Relaxed point defects in Y2Ni2In (Cmmm)

Each is one defect in a periodic cell, named by the atoms that it adds and removes. Nearby atoms may have rearranged, and its site needn't be the most stable one. Unless it was free, the lattice is the bulk crystal's, which may come from another functional.

One interstitial H atom (HIn2Ni4Y4), relaxed in r2SCAN with the lattice free:
11
Lattice="3.8953 -0.0004 3.738 -3.8953 0.0004 3.7381 1.9483 -7.058 0" pbc="T T T"
Ni 2 -2.94 1.907
Ni 0.051 -4.375 2.045
In -1.896 -0.163 1.981
Y -1.999 -5.279 3.795
Y 2.103 -5.274 3.795
H 0.054 -4.391 3.795
Y 0.08 -2.088 3.795
Y 3.925 -2.136 3.795
Ni 0.051 -4.375 5.545
In -1.896 -0.163 5.608
Ni 2 -2.94 5.682
